Relaxed surfaces of Nb4As3Se (P-6m2)

Miller indices refer to the conventional cell with roughly a = 3.4 Å, c = 13.6 Å. A slab's termination, or an adsorbate's site, needn't be the most stable one. Unless it was free, the lattice is the bulk crystal's, which may come from another functional.

A (0001) slab (6 As, 8 Nb and 2 Se atoms), relaxed in PBEsol:
16
Lattice="3.3959 0 0 0 5.8819 0 0 0 28.5319" pbc="T T F"
Se 0 0.042 7.457
Nb 1.698 4.866 9.11
Nb 0 1.98 9.15
As 0 0 10.812
As 1.698 2.925 10.818
Nb 0 1.963 12.539
Nb 1.698 4.894 12.542
As 1.698 2.938 14.269
As 0 5.879 14.263
Nb 0 1.953 15.99
Nb 1.698 4.904 15.993
As 1.698 2.941 17.72
As 0 5.866 17.714
Nb 0 1.925 19.422
Nb 1.698 4.921 19.382
Se 1.698 2.983 21.075

A (0001) slab (3 As, 4 Nb and 1 Se atoms), relaxed in PBEsol with the first 4 atoms held:
8
Lattice="3.3959 0 0 -1.698 2.941 0 0 0 26.8026" pbc="T T F"
Nb 0 1.961 10.815
As 0 0 12.537
Nb 0 1.961 14.258
As 0 0 15.975
Nb 0 1.961 7.437
As 0 0 9.069
Nb 0 1.961 17.728
Se 0 0 19.4

A (10-13) slab (15 As, 20 Nb and 5 Se atoms), relaxed in PBEsol with the first 16 atoms held:
40
Lattice="3.3959 0 0 1.698 16.3388 0 0 0 26.6397" pbc="T T F"
Nb 1.698 12.501 11.107
As 3.396 14.468 11.205
Nb 3.396 8.002 11.715
Se 1.698 9.986 11.824
Nb 1.698 3.53 12.341
As 3.396 5.505 12.443
Nb 1.698 15.384 12.957
As 1.698 1.023 13.061
Nb 3.396 10.913 13.583
As 1.698 12.88 13.68
Nb 1.698 6.413 14.19
Se 3.396 8.398 14.299
Nb 3.396 1.942 14.816
As 1.698 3.917 14.918
Nb 3.396 13.796 15.432
As 1.698 15.774 15.537
As 3.396 8.603 7.471
Nb 1.698 6.714 7.6
As 1.698 4.167 7.934
Nb 3.396 2.247 8.192
As 1.698 16.045 8.534
Nb 3.396 14.127 8.766
Se 3.396 11.596 9.19
Nb 1.698 9.508 9.251
Nb 3.396 5.057 9.836
As 1.698 7.038 10.042
Nb 1.698 0.607 10.442
As 3.396 2.582 10.64
Nb 1.698 9.358 16.096
As 3.396 11.318 16.131
Nb 3.396 4.796 16.813
Se 1.698 6.867 16.758
Nb 1.698 0.344 17.218
As 3.396 2.224 17.471
Nb 1.698 12.317 17.753
As 3.396 14.229 18.08
Nb 3.396 7.951 18.306
Nb 1.698 3.754 18.712
As 1.698 9.866 18.713
Se 3.396 5.571 19.454

A (10-12) slab (12 As, 16 Nb and 4 Se atoms), relaxed in PBEsol with the first 16 atoms held:
32
Lattice="3.3959 0 0 0 14.957 0 0 0 24.4686" pbc="T T F"
As 0 0.848 10.094
As 1.698 8.327 10.094
Nb 0 6.362 10.32
Nb 1.698 13.848 10.324
As 0 4.009 11.446
Se 1.698 11.487 11.446
Nb 1.698 2.041 11.671
Nb 0 9.512 11.667
As 0 7.17 12.798
As 1.698 14.648 12.798
Nb 1.698 5.206 13.024
Nb 0 12.692 13.028
As 1.698 2.852 14.15
Se 0 10.331 14.15
Nb 0 0.884 14.375
Nb 1.698 8.355 14.371
As 0 9.448 7.341
As 1.698 1.946 7.401
Nb 0 0.131 7.733
Nb 1.698 7.593 7.752
As 1.698 5.19 8.614
Se 0 12.668 8.587
Nb 0 3.205 8.975
Nb 1.698 10.635 8.955
As 1.698 5.99 15.516
As 0 13.497 15.519
Nb 0 4.082 15.631
Nb 1.698 11.599 15.563
Nb 0 7.465 16.702
Nb 1.698 14.873 16.817
As 0 1.829 16.885
Se 1.698 9.385 16.914

A (10-14) slab (15 As, 20 Nb and 5 Se atoms), relaxed in PBEsol with the first 8 atoms held:
40
Lattice="3.3959 0 0 0 18.097 0 0 0 24.0987" pbc="T T F"
Nb 0 0.16 11.868
Nb 1.698 4.675 11.86
Nb 0 9.215 11.873
Nb 1.698 13.73 11.865
As 1.698 2.103 12.239
Se 0 6.627 12.239
As 1.698 11.151 12.239
As 0 15.675 12.239
Se 0 10.412 7.486
As 0 1.358 7.606
Nb 0 3.936 7.585
As 1.698 5.881 7.563
Nb 1.698 8.442 7.587
Nb 0 12.991 7.586
As 1.698 14.939 7.583
Nb 1.698 17.51 7.583
Nb 1.698 2.02 9.599
Nb 0 6.535 9.571
Nb 1.698 11.074 9.591
Nb 0 15.591 9.591
Se 1.698 8.501 10.046
As 0 13.013 10.047
As 1.698 17.541 10.05
As 0 3.97 10.051
Nb 0 2.759 14.134
Nb 0 11.834 14.136
Nb 1.698 16.354 14.131
Nb 1.698 7.301 14.176
As 0 0.207 14.468
Se 1.698 4.715 14.472
As 0 9.264 14.479
As 1.698 13.793 14.469
Nb 1.698 1.01 16.196
Nb 0 5.583 16.167
Nb 1.698 10.07 16.218
Nb 0 14.589 16.219
Se 0 2.889 16.797
As 1.698 7.448 16.809
As 0 11.958 16.788
As 1.698 16.484 16.771
